Relaxed structures: amorphous La55Si24Zr21 oxynitride with 44% N

A learned potential made each cell by melting and quenching, and DFT then relaxed it at 0 K.

A cell of the glass, with its volume free (La22N26O32Si10Zr9), relaxed in r2SCAN+rVV10:
99
Lattice="11.4232 0 0 0 11.4232 0 0 0 11.4232" pbc="T T T"
N 3.349 2.974 0.015
O 1.816 10.855 0.16
La 3.935 0.581 0.303
N 0.557 8.442 0.394
O 8.631 11.276 0.647
O 5.808 8.141 0.665
N 10.14 1.923 1.178
Si 1.007 9.797 1.271
La 7.548 6.475 1.365
N 11.107 10.877 1.489
La 3.823 7.653 1.569
La 6.687 10.34 1.639
N 7.532 3.678 1.693
O 5.037 5.502 1.67
Si 9.677 0.37 1.828
O 0.571 5.243 2.049
O 8.422 8.736 2.186
La 2.518 3.838 2.262
O 2.999 1.588 2.519
N 4.539 10.409 2.62
N 6.336 1.247 2.705
N 1.907 9.525 2.685
Si 6.739 2.899 3.016
La 9.773 3.526 3.004
Si 5.066 5.364 3.361
O 8.82 5.924 3.434
N 9.333 0.142 3.484
La 0.974 0.648 3.455
O 3.471 5.822 3.559
Si 3.258 9.912 3.621
Zr 4.533 0.885 3.661
O 0.802 2.924 3.658
N 5.27 3.675 3.714
O 10.868 8.561 3.817
N 6.159 6.552 3.891
La 11.218 6.346 3.97
Zr 9.106 9.4 4.01
N 7.821 2.859 4.425
O 7.165 10.225 4.516
Si 7.688 6.289 4.609
O 3.666 8.595 4.556
N 2.935 11.162 4.745
Zr 7.743 0.809 4.838
N 10.372 4.328 5.236
O 8.226 7.76 5.211
O 5.464 1.201 5.515
La 0.846 9.477 5.542
O 0.509 1.063 5.717
Zr 0.543 3.148 5.739
O 7.572 5.2 5.811
La 5.898 8.907 5.753
La 3.148 6.751 5.933
O 0.778 7.218 5.935
Zr 5.505 3.263 5.981
O 10.009 9.863 6.087
N 1.859 4.609 6.252
Zr 8.787 3.399 6.406
N 8.563 1.237 6.631
N 4.596 5.016 6.636
La 3.535 0.258 7.147
Si 3.183 4.252 7.288
N 3.628 2.622 7.397
O 6.879 3.252 7.428
O 1.43 10.442 7.534
La 10.637 0.413 7.55
N 10.696 3.075 7.594
O 6.702 7.824 7.609
La 9.08 8.301 7.73
O 5.527 10.443 7.683
La 0.074 5.711 7.758
La 6.658 5.532 8.121
N 9.068 5.933 8.298
N 3.357 7.727 8.381
N 2.695 4.878 8.877
O 11.293 7.756 8.891
La 7.096 0.459 9.021
Si 10.702 2.963 9.288
O 8.075 9.708 9.314
Si 3.437 6.376 9.43
O 3.358 0.776 9.506
La 5.66 8.766 9.53
La 1.555 9.17 9.495
Zr 2.66 2.69 9.556
O 9.562 1.762 9.767
N 0.706 2.161 9.806
O 5.033 6.084 9.829
O 10.906 10.696 9.804
Si 9.094 5.535 9.988
N 10.363 4.343 10.215
N 7.638 4.751 10.468
O 6.738 2.089 10.686
O 5.713 10.752 10.782
O 2.794 6.787 10.938
Zr 11.291 0.753 11.064
La 5.453 4.109 11.237
N 9.378 6.761 11.183
Zr 8.437 2.939 11.31
La 9.679 9.138 11.293
La 0.378 6.159 11.371

A cell of the glass, with its volume free (La23N25O33Si10Zr8), relaxed in r2SCAN+rVV10:
99
Lattice="11.4078 0 0 0 11.4078 0 0 0 11.4078" pbc="T T T"
O 8.372 8.812 0.028
O 3.698 8.968 0.022
La 6.865 3.425 0.081
N 0.585 8.095 0.086
O 0.624 2.34 0.182
N 2.486 5.423 0.342
O 8.992 2.433 0.659
Si 4.873 9.812 0.846
La 8.148 0.187 1.069
N 10.913 11.339 1.204
N 6.693 5.741 1.477
La 1.837 9.675 1.55
La 10.896 6.434 1.727
Zr 7.589 8.181 1.732
O 3.92 10.756 1.749
N 5.56 8.6 1.854
O 2.733 3.273 2.026
Si 2.511 4.907 1.95
O 5.557 3.449 2.186
La 10.541 2.56 2.371
La 4.223 1.456 2.525
O 4.012 5.63 2.544
Si 5.541 5.02 2.571
O 8.426 9.764 2.631
O 6.547 0.821 2.673
Si 7.923 5.413 2.789
N 8.782 6.856 2.802
N 9.025 4.171 3.012
N 1.233 5.252 3.029
O 2.017 0.225 3.526
N 11.115 8.064 3.531
La 10.83 10.678 3.618
O 2.847 8.689 3.671
N 9.155 0.984 3.923
N 6.549 5.161 3.966
Zr 4.906 8.385 3.965
La 7.013 2.668 4.279
La 1.971 3.284 4.548
O 6.956 8.082 4.51
La 7.219 10.732 4.501
Zr 9.358 7.806 4.607
La 1.535 7.033 4.713
O 4.105 2.597 4.757
N 4.855 10.131 4.946
Zr 2.728 10.539 5.027
N 11.316 2.243 5.115
O 9.219 9.712 5.177
O 4.63 6.958 5.447
Si 9.733 1.6 5.451
La 10.203 4.446 5.615
O 0.734 10.153 5.655
Zr 6.521 6.147 5.757
N 8.648 2.877 5.951
O 6.181 1.208 6.096
O 8.608 6.341 6.054
N 1.693 5.055 6.293
O 10.841 8.006 6.38
N 3.127 0.173 6.729
O 2.165 8.369 6.787
N 9.75 0.565 6.863
Si 0.65 9.009 6.901
Zr 5.157 10.831 7.055
La 4.174 2.483 7.184
N 5.788 4.856 7.225
Zr 9.334 9.975 7.172
N 7.352 10.345 7.354
La 0.701 0.904 7.547
La 3.723 6.55 7.652
La 7.684 1.618 7.846
Si 0.929 5.005 7.829
N 10.865 4.146 7.948
O 4.69 9.191 8.143
N 0.336 9.886 8.301
O 0.421 6.535 8.428
O 2.31 2.172 8.621
N 5.236 0.792 8.722
La 9.39 6.231 8.651
O 9.124 8.583 8.767
Si 6.321 5.046 8.894
O 2.113 4.819 8.998
N 6.209 6.736 9.245
N 7.837 4.283 9.339
La 2.744 9.753 9.272
La 6.818 8.995 9.36
O 2.946 7.381 9.624
O 10.788 0.775 9.941
O 5.102 4.404 9.947
La 10.19 3.233 10.063
Si 5.679 0.706 10.354
O 7.27 1.263 10.371
Zr 1.238 6.461 10.368
La 10.525 9.561 10.447
La 2.878 3.108 10.607
O 10.76 5.434 10.801
O 1.65 11.234 10.975
N 5.885 10.609 11.168
Si 0.312 0.738 11.328
O 4.864 1.779 11.341
La 4.611 6.673 11.292

A cell of the glass, with its volume free (La22N26O32Si10Zr9), relaxed in r2SCAN+rVV10:
99
Lattice="11.3916 0 0 0 11.3916 0 0 0 11.3916" pbc="T T T"
La 8.675 0.579 0.205
Si 0.503 0.748 0.172
O 2.229 7.028 0.349
Si 0.786 6.074 0.393
O 11.14 7.397 0.473
N 1.333 2.128 0.621
La 8.645 8.315 0.57
O 6.474 0.851 0.731
O 3.333 4.015 0.887
Zr 1.469 9.005 0.975
La 4.593 6.263 1.165
N 6.456 4.7 1.391
N 6.124 8.097 1.405
O 10.863 0.551 1.508
La 5.377 2.576 1.597
N 0.689 5.211 1.84
La 5.307 10.251 1.763
O 8.234 10.285 1.917
La 10.518 3.45 2.026
N 8.975 5.551 1.976
O 11.383 9.163 2.332
N 2.843 9.646 2.29
Si 7.659 4.685 2.625
O 7.972 3.034 2.794
O 3.401 1.978 2.909
La 1.572 0.577 3.046
La 10.83 6.895 3.114
La 2.451 4.402 3.267
La 9.777 10.428 3.473
La 6.818 7.679 3.62
O 0.882 2.758 3.729
O 4.348 6.329 3.773
O 5.439 0.995 4.046
O 7.136 5.23 4.117
O 5.351 9.284 4.235
La 3.167 8.37 4.332
Si 3.99 1.716 4.453
O 1.377 6.266 4.498
N 9.094 8.163 4.464
O 10.139 4.007 4.585
La 7.278 2.173 4.953
N 4.198 3.258 5.141
O 8.482 0.132 5.212
N 11.181 0.531 5.169
N 2.888 0.69 5.288
N 0.692 8.742 5.437
Zr 11.312 2.678 5.585
La 5.193 5.141 5.829
Si 0.995 7.024 5.936
La 9 5.341 5.969
Si 9.756 0.478 6.241
Zr 10.036 8.536 6.237
La 5.286 10.744 6.31
Zr 1.459 10.759 6.315
O 7.234 3.912 6.507
N 10.908 6.636 6.634
N 3.194 9.556 6.662
N 9.569 2.096 6.837
N 2.359 6.837 6.984
O 0.99 3.397 7.115
N 6.292 1.468 7.268
N 9.922 10.529 7.312
La 3.148 2.312 7.487
Si 2.499 8.382 7.662
N 8.678 7.827 7.846
O 4.519 4.384 8.048
N 1.347 0.43 8.08
Zr 7.706 2.527 8.079
O 6.542 6.047 8.132
N 6.305 9.764 8.144
O 9.118 5.144 8.412
N 1.077 9.089 8.434
O 3.959 0.349 8.46
Si 8.086 6.446 8.668
Zr 8.192 9.962 8.676
Zr 11.253 10.726 9.028
Si 5.684 4.89 9.14
O 3.403 8.297 9.065
La 10.823 7.251 9.197
O 8.183 0.731 9.285
La 11.233 3.284 9.339
La 2.77 5.685 9.266
Zr 2.824 10.425 9.426
O 2.366 3.257 9.744
N 6.75 3.69 9.714
La 5.745 0.607 9.806
La 5.649 8.276 9.898
O 9.925 9.43 10.053
N 4.895 5.891 10.246
O 10.837 1.018 10.308
N 0.539 5.375 10.254
N 8.081 6.649 10.352
O 7.412 9.864 10.629
O 4.36 10.169 10.781
N 1.301 10.693 11.037
O 4.017 1.78 11.188
O 9.38 3.29 11.241
Zr 7.931 4.729 11.215
Si 2.734 2.791 11.301

A cell of the glass, with its volume free (La23N25O33Si10Zr8), relaxed in r2SCAN+rVV10:
99
Lattice="11.5292 0 0 0 11.5292 0 0 0 11.5292" pbc="T T T"
N 0.737 2.996 0.08
N 6.476 2.146 0.425
La 4.986 0.083 0.466
O 9.05 0.454 0.593
La 11.349 0.816 0.599
N 4.186 4.657 0.749
N 9.854 8.686 0.693
O 6.56 6.267 0.819
N 1.095 7.928 0.869
N 6.758 9.856 1.147
Si 1.512 9.645 1.185
O 8.646 4.587 1.416
N 4.398 7.353 1.459
Si 5.135 5.787 1.561
La 2.261 3.107 1.739
La 8.225 2.458 1.94
N 3.09 9.832 1.925
Si 10.413 9.069 2.222
N 0.232 10.113 2.227
La 8.154 6.417 2.622
Si 3.868 8.407 2.635
O 0.646 1.756 2.942
O 10.449 7.5 2.91
Zr 0.986 7.083 3.001
O 5.632 5.383 3.104
N 1.254 5.115 3.201
O 9.362 9.831 3.201
N 4.31 0.67 3.304
Si 3.683 10.653 3.379
N 4.865 9.414 3.656
La 7.113 10.234 3.679
N 6.882 2.175 3.815
N 2.883 7.664 3.852
La 10.993 11.488 4.132
O 9.605 2.033 4.273
Si 5.361 1.549 4.352
La 11.238 3.867 4.526
O 8.322 5.008 4.47
O 7.428 8.106 4.512
O 2.402 10.449 4.45
Zr 6.451 4.155 4.72
La 3.225 5.001 4.798
N 4.554 2.901 5.048
N 0.552 8.283 4.956
Si 2.152 8.825 5.06
La 9.804 7.722 5.308
O 6.095 0.559 5.545
La 5.14 7.845 5.536
La 2.376 1.234 5.619
Zr 8.179 1.494 5.567
O 8.87 11.168 5.659
O 1.65 3.573 5.789
O 5.584 5.532 5.93
O 0.302 0.355 6.136
O 10.666 5.619 6.137
O 7.241 3.192 6.456
N 2.939 8.744 6.533
O 2.989 5.841 6.904
La 8.918 4.648 7.272
O 9.986 8.719 7.272
O 9.537 1.962 7.427
O 5.794 8.762 7.459
N 3.331 0.818 7.603
La 5.209 2.093 7.639
La 1.025 7.541 7.679
La 10.549 10.955 7.793
Zr 2.095 4.272 7.928
La 5.313 5.619 8.335
O 7.773 6.283 8.311
La 3.924 10.001 8.301
La 7.866 8.681 8.361
N 0.557 2.961 8.488
Si 10.518 2.414 8.729
O 1.236 10.655 8.663
N 3.759 3.655 8.98
N 1.328 5.65 9.238
N 9.635 3.669 9.545
O 5.693 1.01 9.586
La 2.068 1.351 9.577
O 6.522 3.966 9.64
O 2.402 8.563 9.57
O 8.34 10.705 9.578
O 10.627 1.042 9.659
N 11.313 8.691 9.874
Si 1.173 9.637 9.957
La 7.856 1.576 10.071
O 4.866 6.987 10.071
Zr 11.491 4.463 10.35
O 7.626 8.16 10.597
O 4.837 9.794 10.574
La 8.25 5.554 10.728
Zr 4.998 3.243 10.939
La 2.752 6.552 10.962
N 10.591 6.159 11.133
Si 11.058 7.782 11.304
N 1.481 10.652 11.308
O 3.525 1.871 11.503
Zr 5.774 8.304 11.478
Zr 8.439 10.002 11.521

A cell of the glass, with its volume free (La23N25O33Si9Zr9), relaxed in r2SCAN+rVV10:
99
Lattice="11.4197 0 0 0 11.4197 0 0 0 11.4197" pbc="T T T"
O 2.766 8.184 0.053
O 5.69 7.082 0.242
N 7.676 0.776 0.48
N 8.101 6.152 0.707
N 10.312 4.448 0.773
Si 6.675 2.122 0.89
O 10.466 8.441 1.111
N 7.587 3.553 1.154
Si 6.955 7.225 1.337
Zr 3.709 2.804 1.442
Zr 0.998 8.102 1.372
O 1.58 3.089 1.466
La 3.755 6.226 1.542
O 1.585 10.077 1.519
Zr 6.646 10.527 1.54
Si 8.792 4.807 1.553
N 7.557 8.789 1.554
O 3.13 0.804 1.831
La 0.752 0.964 1.773
O 5.728 2.018 2.265
O 6.104 6.659 2.705
N 1.738 6.872 2.801
La 0.159 4.587 2.925
N 3.896 4.195 3.006
O 5.249 10.094 3.04
N 8.975 5.002 3.239
O 7.821 11.144 3.217
La 9.466 9.389 3.288
La 6.478 4.26 3.478
N 11.045 2.267 3.594
La 2.987 10.287 3.554
N 0.53 9.165 4.187
La 6.066 0.744 4.326
O 1.438 0.433 4.357
La 5.956 8.242 4.556
Si 0.815 1.924 4.73
Si 3.412 4.008 4.655
O 8.303 8.217 4.79
O 7.312 2.701 4.852
Zr 1.529 7.508 4.888
N 2.009 3.058 5.028
O 0.162 5.878 5.237
La 9.322 1.735 5.266
N 3.448 8.484 5.301
O 9.854 10.805 5.28
O 3.035 5.448 5.415
La 9.235 5.955 5.414
N 4.627 3.148 5.551
Zr 0.347 10.501 5.827
N 4.32 11.292 5.79
O 6.671 5.768 6.092
O 0.141 1.653 6.236
Zr 3.308 1.715 6.467
N 7.022 0.222 6.678
N 9.38 3.85 6.802
O 6.347 8.261 6.895
N 1.128 8.678 6.911
La 0.726 4.264 7.007
O 2.022 11.347 6.987
Si 5.402 0.022 7.12
La 6.592 3.215 7.062
Zr 3.186 9.514 7.093
La 8.525 9.656 7.086
Si 7.05 6.823 7.377
La 4.091 5.9 7.481
O 8.654 7.101 7.458
N 4.885 1.45 8.011
O 2.406 2.77 8.026
N 10.751 10.525 7.99
O 4.926 10.296 8.229
Si 0.39 9.271 8.36
Si 9.427 3.494 8.454
O 3.583 7.931 8.533
O 4.985 4.103 8.65
O 1.913 5.659 8.727
La 0.674 1.012 8.79
O 8.487 2.116 8.843
N 6.286 6.398 8.786
N 11.015 3.3 9.11
O 1.78 9.841 9.241
O 8.626 4.524 9.52
N 11.275 8.12 9.499
N 7.905 9.778 9.462
La 6.817 0.45 9.624
Zr 4.036 2.574 9.57
Zr 1.852 7.477 9.729
La 5.804 8.534 9.672
O 2.458 1.51 10.475
La 9.887 6.332 10.523
La 6.331 4.887 10.577
La 9.791 9.942 10.717
La 1.304 4.162 10.768
O 10.98 0.605 11.114
N 5.481 2.276 11.052
La 9.468 2.438 11.171
La 3.111 10.697 11.197
O 0.932 6.408 11.334
O 5.366 10.413 11.308
N 3.657 4.356 11.418

A cell of the glass, with its volume free (La22N26O32Si10Zr9), relaxed in r2SCAN+rVV10:
99
Lattice="11.5437 0 0 0 11.5437 0 0 0 11.5437" pbc="T T T"
N 8.102 1.203 0.13
O 5.843 7.309 0.217
O 6.282 9.772 0.341
La 10.292 8.115 0.414
La 0.942 11.336 0.672
O 2.092 9.183 0.791
O 10.73 1.448 0.937
La 8.486 4.117 0.881
La 4.442 5.484 1.014
N 6.094 3.823 1.206
La 0.542 3.254 1.617
O 10.435 10.396 1.568
La 4.68 11.368 1.562
N 2.241 1.513 1.723
Zr 9.096 0.616 1.89
La 6.936 8.505 2.289
N 7.003 11.461 2.627
O 0.319 5.255 2.724
Zr 2.578 8.74 2.698
N 4.519 9.433 2.734
N 3.012 6.527 2.789
O 9.335 8.11 2.793
N 8.805 2.4 2.956
N 0.539 7.829 3.141
Si 1.398 6.34 3.313
N 1.324 10.629 3.28
La 6.326 2.397 3.36
Zr 10.857 9.521 3.429
O 4.266 0.854 3.763
Zr 2.217 1.179 3.765
O 11.46 2.322 3.863
O 6.697 6.783 4.018
O 9.221 10.951 3.987
Si 7.539 10.944 4.172
Si 9.854 2.703 4.268
La 10.215 6.337 4.366
N 7.04 9.362 4.52
La 4.579 5.932 4.807
O 5.435 3.759 4.972
N 9.674 4.232 5.009
O 1.405 5.951 4.962
O 2.609 8.96 4.965
Si 1.473 10.186 4.994
La 4.638 10.249 5.042
O 2.333 2.721 5.125
Si 6.984 7.867 5.267
N 11.455 9.811 5.537
N 7.038 0.281 5.566
O 2.268 11.479 5.61
O 9.741 1.75 5.662
O 8.523 7.461 5.795
N 5.638 7.743 6.302
La 9.642 11.131 6.432
La 0.258 2.794 6.464
La 4.058 2.717 6.59
N 3.584 5.297 6.889
Zr 1.724 6.229 6.927
O 10.977 6.996 6.865
La 8.172 3.827 7.053
Si 9.362 7.332 7.249
Zr 6.451 0.181 7.515
N 4.754 10.471 7.607
O 6.162 2.081 7.833
O 2.455 7.87 7.904
N 9.359 8.882 7.935
O 11.297 0.447 7.992
O 6.11 4.759 7.974
O 2.088 1.757 8.071
O 10.192 3.273 8.12
O 1.041 4.768 8.104
N 8.727 6.024 8.057
Zr 4.698 8.198 8.054
La 0.346 9.135 8.222
Si 4.556 5.17 8.306
N 8.023 11.154 8.741
Si 1.141 0.647 8.858
O 4.037 3.743 9.034
Si 8.28 9.421 9.096
N 4.578 6.489 9.346
N 6.748 8.608 9.373
N 1.783 10.75 9.423
Zr 3.872 10.912 9.399
La 10.559 5.441 9.457
La 7.155 6.091 9.776
La 1.905 3.518 9.947
La 9.888 1.953 10.075
N 0.167 7.612 10.069
O 0.739 1.464 10.24
La 6.016 2.789 10.244
N 8.121 3.769 10.165
N 4.218 9.105 10.194
N 5.322 0.471 10.414
La 2.388 7.499 10.654
O 8.875 9.579 10.65
Si 5.731 8.646 10.787
Zr 7.243 11.234 10.774
O 11.109 3.849 11.066
O 2.497 5.053 11.504
O 8.984 6.308 11.478
